Relaxed surfaces of CaMo2F14 (R-3)

Miller indices refer to the conventional cell with roughly a = 5.3 Å, c = 28.8 Å. A slab's termination, or an adsorbate's site, needn't be the most stable one. Unless it was free, the lattice is the bulk crystal's, which may come from another functional.

A (0001) slab (2 Ca, 28 F and 4 Mo atoms), relaxed in r2SCAN+rVV10+U:
34
Lattice="5.2853 0 0 -2.6426 4.5772 0 0 0 33.5081" pbc="T T F"
F 0 0 7.535
F 3.491 0.027 8.998
F 0.921 1.54 8.998
F 3.516 3.01 8.998
Mo 0 0 9.371
F -0.673 1.242 10.733
F 1.903 3.373 10.733
F -1.23 4.539 10.733
Ca 0 3.051 11.94
F 3.27 0.258 13.189
F 1.231 1.616 13.189
F 3.426 2.703 13.189
Mo 2.643 1.526 14.553
F 1.666 0.025 14.926
F 4.431 1.431 14.926
F 1.831 3.122 14.926
F 2.643 1.526 16.395
F 0 3.051 17.113
F 0.812 1.455 18.582
F -1.788 3.147 18.582
F 0.976 4.552 18.582
Mo 0 3.051 18.955
F -0.784 1.874 20.319
F 1.412 2.961 20.319
F -0.628 4.319 20.319
Ca 2.643 1.526 21.568
F 3.873 0.038 22.775
F 0.739 1.204 22.775
F 3.316 3.335 22.775
Mo 0 0 24.137
F -0.874 1.568 24.51
F 1.722 3.037 24.51
F -0.848 4.55 24.51
F 0 0 25.973

A (10-14) slab (3 Ca, 42 F and 6 Mo atoms), relaxed in r2SCAN+rVV10+U with the first 17 atoms held:
51
Lattice="5.2853 0 0 0 11.3783 0 0 0 26.1234" pbc="T T F"
F 4.647 1.474 11.373
F 4.463 6.487 11.411
F 0 8.581 11.967
F 0.967 11.255 12.096
F 1.411 2.193 12.503
F 0.773 5.241 12.687
F 1.789 7.386 12.825
Mo 0 7.026 12.955
Ca 2.643 4.013 13.062
Mo 0 1 13.169
F 3.496 0.641 13.298
F 4.512 2.785 13.436
F 3.874 5.834 13.62
F 4.318 8.15 14.027
F 0 10.824 14.157
F 0.822 1.539 14.712
F 0.638 6.552 14.75
F 1.076 9.783 7.157
F 1.681 3.691 7.449
F 3.297 9.032 7.432
F 3.811 11.272 7.596
F 1.582 0.655 7.863
F 2.217 5.877 7.976
Mo 2.351 10.301 8.357
F 3.45 2.711 8.708
F 4.144 4.965 8.893
Mo 2.419 4.357 8.995
Ca 5.049 1.209 9.197
F 0.717 10.493 9.429
F 1.142 3.019 9.641
F 2.529 9.012 9.634
F 3.041 11.364 9.803
F 1.353 5.388 10.065
F 3.095 3.973 10.804
F 2.19 4.054 15.319
F 3.932 2.638 16.059
F 2.244 8.04 16.32
F 4.143 5.008 16.482
F 2.757 10.393 16.489
F 4.568 8.912 16.695
Ca 0.236 6.818 16.926
Mo 2.866 3.669 17.129
F 1.141 3.061 17.231
F 1.836 5.315 17.416
Mo 2.934 9.104 17.767
F 3.068 2.15 18.148
F 3.703 7.371 18.261
F 1.475 8.132 18.528
F 3.604 4.335 18.674
F 1.988 10.373 18.691
F 4.209 9.621 18.967

A (01-15) slab (3 Ca, 42 F and 6 Mo atoms), relaxed in r2SCAN+rVV10+U with the first 29 atoms held:
51
Lattice="5.2853 0 0 2.6426 12.2644 0 0 0 30.6375" pbc="T T F"
F 6.138 6.119 12.209
F 2.004 8.211 12.367
Mo 2.643 6.359 12.507
F 6.058 11.049 12.772
F 4.054 7.378 13.416
F 1.82 0.398 13.533
F 3.465 5.077 13.521
F 3.874 10.362 13.638
F 1.869 6.691 14.281
Mo 5.285 11.381 14.547
F 0.967 4.158 14.678
F 5.923 9.529 14.686
F 7.075 11.621 14.844
F 5.285 2.07 14.945
Ca 5.285 7.446 15.319
F 2.643 0.559 15.693
F 3.496 3.272 15.793
F 4.647 5.364 15.951
F 4.318 10.735 15.96
Mo 5.285 3.512 16.091
F 3.416 8.202 16.356
F 1.411 4.531 17
F 0.822 2.23 17.105
F 7.106 9.815 17.117
F 6.517 7.515 17.222
F 4.512 3.844 17.865
Mo 2.643 8.533 18.131
F 3.281 6.682 18.27
F 4.432 8.774 18.428
F 6.031 11.488 7.848
F 5.321 9.271 8.172
F 3.767 11.667 8.47
Mo 5.127 10.725 9.248
F 3.542 9.618 9.7
F 6.589 11.632 10.074
F 5.845 9.477 10.522
F 4.324 11.552 10.813
F 3.61 7.026 11.104
F 2.65 4.926 11.356
Ca 2.568 10.27 11.663
Ca 2.717 4.623 18.974
F 2.635 9.967 19.281
F 6.961 7.867 19.533
F 0.961 3.341 19.824
F 4.725 5.416 20.116
F 3.981 3.261 20.564
F 1.743 5.275 20.938
Mo 5.443 4.168 21.39
F 1.518 3.226 22.168
F 5.25 5.622 22.466
F 4.54 3.405 22.789

A (10-11) slab (3 Ca, 42 F and 6 Mo atoms), relaxed in r2SCAN+rVV10+U with the first 21 atoms held:
51
Lattice="5.2853 0 0 -2.6426 9.7235 0 0 0 29.1776" pbc="T T F"
F -0.638 8.064 12.03
F 0.967 6.311 12.059
F 0.638 0.941 12.627
F 4.318 2.694 12.598
F 1.411 8.275 13.353
F 3.496 6.535 13.466
Mo 0 6.916 13.49
F 0 5.097 13.779
F 1.82 2.926 14.057
F -0.773 8.448 14.445
Ca 0 0 14.589
F 3.416 1.275 14.733
F 0.822 6.797 15.12
F 2.643 4.627 15.399
Mo 2.643 2.807 15.688
F -0.853 3.189 15.712
F 1.231 1.449 15.825
F -1.676 7.029 16.58
F 2.004 8.783 16.551
F 3.281 1.659 17.147
F 1.676 3.413 17.118
F 3.433 6.769 6.678
F 1.191 7.457 6.885
F -1.305 8.584 7.985
Mo 2.513 7.374 8.145
F 2.719 5.621 8.591
F 1.727 9.111 8.554
F 0.902 6.991 9.222
F 4.467 2.148 9.509
F 3.194 7.573 9.929
Ca -0.05 8.911 10.048
F 0.952 0.714 10.192
F -0.137 3.915 10.811
Mo -0.009 2.111 11.158
F 3.931 0.677 11.254
F 1.736 2.639 11.318
F 0.906 7.084 17.86
F -1.288 9.047 17.923
Mo 2.652 7.613 18.019
F 2.78 5.809 18.367
F 1.69 9.01 18.986
Ca 2.693 0.812 19.13
F -0.551 2.151 19.248
F -1.825 7.576 19.669
F 1.74 2.732 19.956
F 0.915 0.612 20.623
F -0.076 4.103 20.587
Mo 0.13 2.349 21.033
F 3.948 1.14 21.193
F 1.451 2.266 22.292
F -0.79 2.954 22.5

A (0001) slab (3 Ca, 42 F and 6 Mo atoms), relaxed in r2SCAN+rVV10+U with the first 19 atoms held:
51
Lattice="5.2853 0 0 -2.6426 4.5772 0 0 0 43.1112" pbc="T T F"
F 2.643 1.526 16.395
F 0 3.051 17.113
F 0.822 1.46 18.582
F -1.789 3.135 18.582
F 0.967 4.559 18.582
Mo 0 3.051 18.955
F -0.773 1.868 20.319
F 1.411 2.974 20.319
F -0.638 4.313 20.319
Ca 2.643 1.526 21.556
F 3.874 0.078 22.793
F 0.773 1.183 22.793
F 3.281 3.316 22.793
Mo 0 0 24.156
F -0.822 1.592 24.529
F 1.676 3.069 24.529
F -0.853 4.494 24.529
F 0 0 25.998
F 2.643 1.526 26.716
F 0 0 7.535
F 3.491 0.027 8.998
F 0.921 1.54 8.998
F 3.516 3.01 8.998
Mo 0 0 9.371
F -0.673 1.242 10.733
F 1.903 3.373 10.733
F -1.23 4.539 10.733
Ca 0 3.051 11.94
F 3.27 0.258 13.189
F 1.231 1.616 13.189
F 3.426 2.703 13.189
Mo 2.643 1.526 14.553
F 1.666 0.025 14.926
F 4.431 1.431 14.926
F 1.831 3.122 14.926
F 0.854 1.621 28.185
F -1.666 3.027 28.185
F 0.812 4.507 28.185
Mo 2.643 1.526 28.558
F 1.859 0.348 29.922
F 4.054 1.436 29.922
F 2.015 2.793 29.922
Ca 0 0 31.171
F 0.673 1.809 32.378
F -1.413 3.09 32.378
F 0.739 4.256 32.378
Mo 0 3.051 33.74
F 1.769 0.042 34.113
F 4.365 1.511 34.113
F 1.794 3.024 34.113
F 0 3.051 35.576
